Relaxed surfaces of LaMg3Al8 (P3m1)

Miller indices refer to the conventional cell with roughly a = 5.6 Å, c = 8.9 Å. A slab's termination, or an adsorbate's site, needn't be the most stable one. Unless it was free, the lattice is the bulk crystal's, which may come from another functional.

A (0001) slab (8 Al, 1 La and 3 Mg atoms), relaxed in r2SCAN with the first 6 atoms held:
12
Lattice="5.5489 0 0 -2.7745 4.8055 0 0 0 22.7805" pbc="T T F"
Mg 0 0 6.745
Al 2.774 1.602 6.979
Mg 0 3.204 7.695
Al 1.349 0.779 9.212
Al 4.2 0.779 9.212
Al 2.774 3.247 9.212
Mg 0 3.204 10.809
Al 2.774 1.602 11.437
La 0 0 12.103
Al -1.381 2.406 13.704
Al 1.381 2.406 13.704
Al 0 4.799 13.704

A (0001) slab (8 Al, 1 La and 3 Mg atoms), relaxed in r2SCAN with the first 6 atoms held:
12
Lattice="5.5489 0 0 -2.7745 4.8055 0 0 0 22.7805" pbc="T T F"
Al -1.381 2.406 6.574
Al 1.381 2.406 6.574
Al 0 4.798 6.574
La 0 0 8.177
Al 2.774 1.602 8.835
Mg 0 3.204 9.53
Al 1.374 0.793 11.081
Al 4.175 0.793 11.081
Al 2.774 3.219 11.081
Mg 0 3.204 12.591
Al 2.774 1.602 13.324
Mg 0 0 13.534

A (0001) slab with Cl added as an adsorbate (24 Al, 1 Cl, 3 La and 9 Mg atoms), relaxed in r2SCAN with the first 18 atoms held:
37
Lattice="0 9.611 0 -8.3234 4.8055 0 0 0 22.7805" pbc="T T F"
Al -4.168 2.406 6.574
Al -1.381 2.406 6.574
Al -5.549 4.798 6.574
Al 0 4.798 6.574
Al -6.942 7.212 6.574
Al -4.156 7.212 6.574
Al -1.393 7.212 6.574
Al -2.774 9.604 6.574
Al -6.93 12.017 6.574
La 0 0 8.177
La -2.774 4.805 8.177
La -5.549 9.611 8.177
Al -2.774 1.602 8.835
Al -5.549 6.407 8.835
Al 0 6.407 8.835
Mg -5.549 3.204 9.53
Mg 0 3.204 9.53
Mg -2.774 8.009 9.53
Al -5.581 8.057 11.008
Al -1.361 10.36 11.008
Al -2.786 3.201 11.148
Al -6.949 5.604 11.088
Al -4.17 5.597 11.148
Al -1.414 5.591 11.108
Al -6.928 10.424 11.084
Al -4.17 10.402 11.088
Al -8.309 12.816 11.084
Mg -0.038 3.191 12.634
Mg -2.805 7.982 12.634
Mg -5.582 12.795 12.703
Al -0.025 6.393 13.348
Al -5.648 6.614 13.28
Al -2.644 11.024 13.28
Mg -5.555 9.551 13.546
Mg -0.055 9.635 13.546
Mg -2.845 4.765 13.638
Cl -4.632 3.733 14.935

A (0001) slab with Cl added as an adsorbate (24 Al, 1 Cl, 3 La and 9 Mg atoms), relaxed in r2SCAN with the first 18 atoms held:
37
Lattice="0 9.611 0 -8.3234 4.8055 0 0 0 22.7805" pbc="T T F"
Al -4.168 2.406 6.574
Al -1.381 2.406 6.574
Al -5.549 4.798 6.574
Al 0 4.798 6.574
Al -6.942 7.212 6.574
Al -4.156 7.212 6.574
Al -1.393 7.212 6.574
Al -2.774 9.604 6.574
Al -6.93 12.017 6.574
La 0 0 8.177
La -2.774 4.805 8.177
La -5.549 9.611 8.177
Al -2.774 1.602 8.835
Al -5.549 6.407 8.835
Al 0 6.407 8.835
Mg -5.549 3.204 9.53
Mg 0 3.204 9.53
Mg -2.774 8.009 9.53
Al -2.794 3.213 11.055
Al -4.126 5.611 11.06
Al -1.379 5.572 11.065
Al -5.515 8.019 11.065
Al -6.922 10.379 11.06
Al -4.179 10.424 11.055
Al -1.36 0.785 11.208
Al -6.94 5.594 11.156
Al -8.315 12.824 11.156
Mg -5.497 3.174 12.622
Mg -8.31 8.027 12.634
Mg -2.783 7.989 12.634
Al -2.892 1.669 13.346
Al -5.427 6.444 13.335
Al -8.294 11.089 13.335
Mg -2.758 4.776 13.569
Mg -5.515 9.611 13.569
Mg -8.182 4.724 13.745
Cl -0.465 0.268 15.867

A (0001) slab with OH added as an adsorbate (24 Al, 1 H, 3 La, 9 Mg and 1 O atoms), relaxed in r2SCAN with the first 18 atoms held:
38
Lattice="0 9.611 0 -8.3234 4.8055 0 0 0 22.7805" pbc="T T F"
Al -4.168 2.406 6.574
Al -1.381 2.406 6.574
Al -5.549 4.798 6.574
Al 0 4.798 6.574
Al -6.942 7.212 6.574
Al -4.156 7.212 6.574
Al -1.393 7.212 6.574
Al -2.774 9.604 6.574
Al -6.93 12.017 6.574
La 0 0 8.177
La -2.774 4.805 8.177
La -5.549 9.611 8.177
Al -2.774 1.602 8.835
Al -5.549 6.407 8.835
Al 0 6.407 8.835
Mg -5.549 3.204 9.53
Mg 0 3.204 9.53
Mg -2.774 8.009 9.53
Al -1.375 0.814 11.077
Al -2.795 3.241 11.088
Al -6.926 5.608 11.108
Al -4.173 5.603 11.102
Al -1.403 5.621 11.076
Al -5.549 8.045 11.112
Al -6.918 10.405 11.097
Al -4.181 10.405 11.096
Al -8.305 12.853 11.088
Mg -0.105 3.23 12.6
Mg -2.678 8.032 12.601
Mg -5.549 3.286 12.679
Al -2.769 1.638 13.349
Al -0.011 6.445 13.349
Al -5.538 6.384 13.411
Mg -8.295 4.87 13.586
Mg -2.806 4.874 13.586
Mg -5.55 9.682 13.617
O -5.565 7.899 14.529
H -5.595 7.721 15.477

A (0001) slab with OH added as an adsorbate (24 Al, 1 H, 3 La, 9 Mg and 1 O atoms), relaxed in r2SCAN with the first 18 atoms held:
38
Lattice="0 9.611 0 -8.3234 4.8055 0 0 0 22.7805" pbc="T T F"
Al -4.168 2.406 6.574
Al -1.381 2.406 6.574
Al -5.549 4.798 6.574
Al 0 4.798 6.574
Al -6.942 7.212 6.574
Al -4.156 7.212 6.574
Al -1.393 7.212 6.574
Al -2.774 9.604 6.574
Al -6.93 12.017 6.574
La 0 0 8.177
La -2.774 4.805 8.177
La -5.549 9.611 8.177
Al -2.774 1.602 8.835
Al -5.549 6.407 8.835
Al 0 6.407 8.835
Mg -5.549 3.204 9.53
Mg 0 3.204 9.53
Mg -2.774 8.009 9.53
Al -5.587 8.062 11.014
Al -1.363 10.351 11.015
Al -2.775 3.198 11.114
Al -6.95 5.606 11.084
Al -4.17 5.608 11.123
Al -1.418 5.589 11.131
Al -6.926 10.43 11.078
Al -4.176 10.407 11.077
Al -8.297 12.816 11.08
Mg -0.059 3.201 12.64
Mg -2.804 7.958 12.637
Mg -5.588 12.809 12.753
Al -5.656 6.608 13.284
Al -2.664 11.021 13.282
Al 0 6.409 13.353
Mg -5.555 9.555 13.537
Mg -0.057 9.632 13.54
Mg -2.989 4.693 13.626
O -4.586 3.81 14.363
H -4.543 3.205 15.109
